Relaxed surfaces of LiCsSn2 (Fd-3m)

Miller indices refer to the conventional cell with roughly a = 13.2 Å. A slab's termination, or an adsorbate's site, needn't be the most stable one. Unless it was free, the lattice is the bulk crystal's, which may come from another functional.

A (511) slab (16 Cs, 16 Li and 32 Sn atoms), relaxed in r2SCAN+rVV10 with the first 28 atoms held:
64
Lattice="9.4381 0 0 -4.719 24.5208 0 0 0 29.2236" pbc="T T F"
Sn -2.36 16.895 12.331
Sn -2.36 19.766 13.143
Sn 0.868 3.466 13.276
Sn 3.851 3.466 13.276
Li 2.36 5.903 13.327
Cs 7.079 5.903 13.327
Li 0 18.164 13.327
Li 4.719 18.164 13.327
Sn 0.868 8.341 13.379
Sn 3.851 8.341 13.379
Sn 2.36 16.561 13.512
Sn 2.36 19.432 14.324
Li 2.36 10.444 14.612
Cs 7.079 10.444 14.612
Cs 0 22.704 14.612
Cs 4.719 22.704 14.612
Sn 2.36 1.456 14.9
Sn 2.36 4.327 15.712
Sn 0.868 12.548 15.844
Sn 3.851 12.548 15.844
Li 0 2.725 15.896
Li 4.719 2.725 15.896
Cs -2.36 14.985 15.896
Li 2.36 14.985 15.896
Sn 0.868 17.422 15.948
Sn 3.851 17.422 15.948
Sn 7.079 1.122 16.081
Sn 7.079 3.993 16.893
Li 1.21 0.15 7.706
Sn -1.531 22.866 8.413
Sn 3.213 1.271 9.235
Cs 2.336 17.268 9.738
Cs 2.373 21.509 10.279
Sn -3.64 23.891 10.416
Li 0.331 8.974 10.671
Sn 5.625 18.836 10.672
Sn -0.914 18.874 10.676
Li -2.396 21.356 10.698
Sn 2.596 7.506 10.922
Sn -0.727 23.701 11.075
Cs 7.036 1.647 11.673
Sn 2.484 10.394 11.756
Li 2.34 1.381 11.967
Cs 4.589 13.792 12.249
Cs 0.194 13.743 12.27
Cs -2.294 19.635 16.92
Cs 0.247 7.02 16.995
Cs 4.513 6.98 17.02
Li 2.357 19.521 17.261
Sn 2.511 10.536 17.51
Sn 2.511 13.383 18.33
Sn 5.556 1.964 18.495
Sn 8.593 1.969 18.499
Li 0.246 11.811 18.472
Sn 3.952 21.515 18.51
Li 2.364 24.034 18.615
Sn 0.941 21.528 18.689
Cs -2.378 24.446 18.728
Cs 0.507 16.537 19.535
Cs 4.617 16.454 19.477
Li 7.072 3.843 19.748
Sn 2.646 19.571 20.275
Sn 2.825 22.444 21.006
Li 0.52 21.049 21.399

A (511) slab (16 Cs, 16 Li and 32 Sn atoms), relaxed in r2SCAN+rVV10 with the first 22 atoms held:
64
Lattice="9.4381 0 0 -4.719 24.5208 0 0 0 26.5221" pbc="T T F"
Sn 2.36 1.268 11.807
Cs 0 4.541 12.095
Cs 4.719 4.541 12.095
Li -2.36 16.801 12.095
Cs 2.36 16.801 12.095
Sn 7.079 7.813 12.383
Sn 7.079 10.684 13.195
Sn -0.868 18.905 13.327
Sn 5.587 18.905 13.327
Li 0 9.082 13.379
Li 4.719 9.082 13.379
Li -2.36 21.342 13.379
Cs 2.36 21.342 13.379
Sn -3.851 23.78 13.431
Sn -0.868 23.78 13.431
Sn 2.36 7.479 13.564
Sn 2.36 10.35 14.376
Li 2.36 1.362 14.664
Cs 7.079 1.362 14.664
Cs 0 13.623 14.664
Cs 4.719 13.623 14.664
Sn -2.36 16.895 14.951
Li 7.081 2.733 7.899
Cs 2.36 2.352 7.988
Li 4.848 15.51 8.046
Sn 5.613 0.236 8.108
Sn 8.545 0.234 8.106
Li -0.118 15.512 8.05
Sn -2.354 13.859 8.28
Sn 5.76 5.295 8.399
Sn 8.4 5.297 8.397
Sn -2.355 16.832 9.15
Cs 2.36 7.574 9.372
Li 7.08 7.638 9.458
Cs -0.238 20.304 9.498
Cs 4.962 20.3 9.504
Sn 2.362 23.036 9.963
Sn 7.079 1.49 10.469
Cs 2.361 12.003 10.621
Sn -0.88 9.793 10.729
Sn 5.6 9.794 10.728
Li 7.081 12.242 10.718
Sn -0.863 14.768 10.702
Sn 5.587 14.766 10.699
Li 0.028 24.494 10.823
Li 4.694 24.495 10.821
Sn -2.358 22.948 10.995
Sn -2.362 19.727 15.773
Sn 0.833 3.304 15.995
Sn 3.89 3.318 15.973
Li 2.351 5.685 16.003
Sn 0.869 8.185 15.997
Sn 3.849 8.179 15.997
Li -0.09 18.082 16.043
Li 4.807 18.079 16.042
Sn 2.356 16.657 16.184
Cs 7.077 9.859 16.831
Cs 7.079 5.406 16.948
Sn 2.36 19.217 16.854
Cs -0.216 22.654 17.075
Cs 4.954 22.675 17.079
Li 2.363 10.18 17.176
Sn 2.391 1.364 17.602
Sn 2.367 4.154 18.423

A (511) slab (16 Cs, 16 Li and 32 Sn atoms), relaxed in r2SCAN+rVV10 with the first 22 atoms held:
64
Lattice="9.4381 0 0 -4.719 24.5208 0 0 0 26.5221" pbc="T T F"
Sn 2.36 1.268 11.807
Cs 0 4.541 12.095
Cs 4.719 4.541 12.095
Li -2.36 16.801 12.095
Cs 2.36 16.801 12.095
Sn 7.079 7.813 12.383
Sn 7.079 10.684 13.195
Sn -0.868 18.905 13.327
Sn 5.587 18.905 13.327
Li 0 9.082 13.379
Li 4.719 9.082 13.379
Li -2.36 21.342 13.379
Cs 2.36 21.342 13.379
Sn -3.851 23.78 13.431
Sn -0.868 23.78 13.431
Sn 2.36 7.479 13.564
Sn 2.36 10.35 14.376
Li 2.36 1.362 14.664
Cs 7.079 1.362 14.664
Cs 0 13.623 14.664
Cs 4.719 13.623 14.664
Sn -2.36 16.895 14.951
Li 7.081 2.737 7.919
Cs 2.359 2.336 7.987
Sn 5.62 0.235 8.103
Sn 8.537 0.234 8.104
Li -0.105 15.507 8.067
Li 4.815 15.505 8.072
Sn -2.363 13.868 8.284
Sn 5.76 5.305 8.399
Sn 8.399 5.307 8.398
Sn -2.363 16.829 9.153
Cs 2.36 7.578 9.363
Li 7.08 7.647 9.457
Cs -0.242 20.301 9.503
Cs 4.958 20.303 9.501
Sn 2.358 23.043 9.98
Sn 7.078 1.481 10.485
Cs 2.36 12.008 10.605
Sn -0.88 9.796 10.731
Sn 5.599 9.795 10.731
Li 7.078 12.248 10.718
Sn -0.862 14.769 10.705
Sn 5.578 14.768 10.708
Li 0.023 24.498 10.816
Li 4.695 24.498 10.817
Sn -2.36 22.959 10.986
Sn -2.36 19.725 15.774
Sn 0.845 3.319 15.983
Sn 3.88 3.329 15.956
Li 2.355 5.706 16.037
Sn 0.868 8.194 15.997
Sn 3.85 8.191 15.997
Li -0.088 18.086 16.042
Li 4.808 18.085 16.043
Sn 2.36 16.663 16.193
Cs 7.078 9.878 16.835
Cs 7.074 5.442 16.875
Sn 2.361 19.221 16.871
Cs -0.22 22.649 17.071
Cs 4.957 22.667 17.075
Li 2.362 10.189 17.178
Sn 2.383 1.372 17.61
Sn 2.384 4.138 18.44
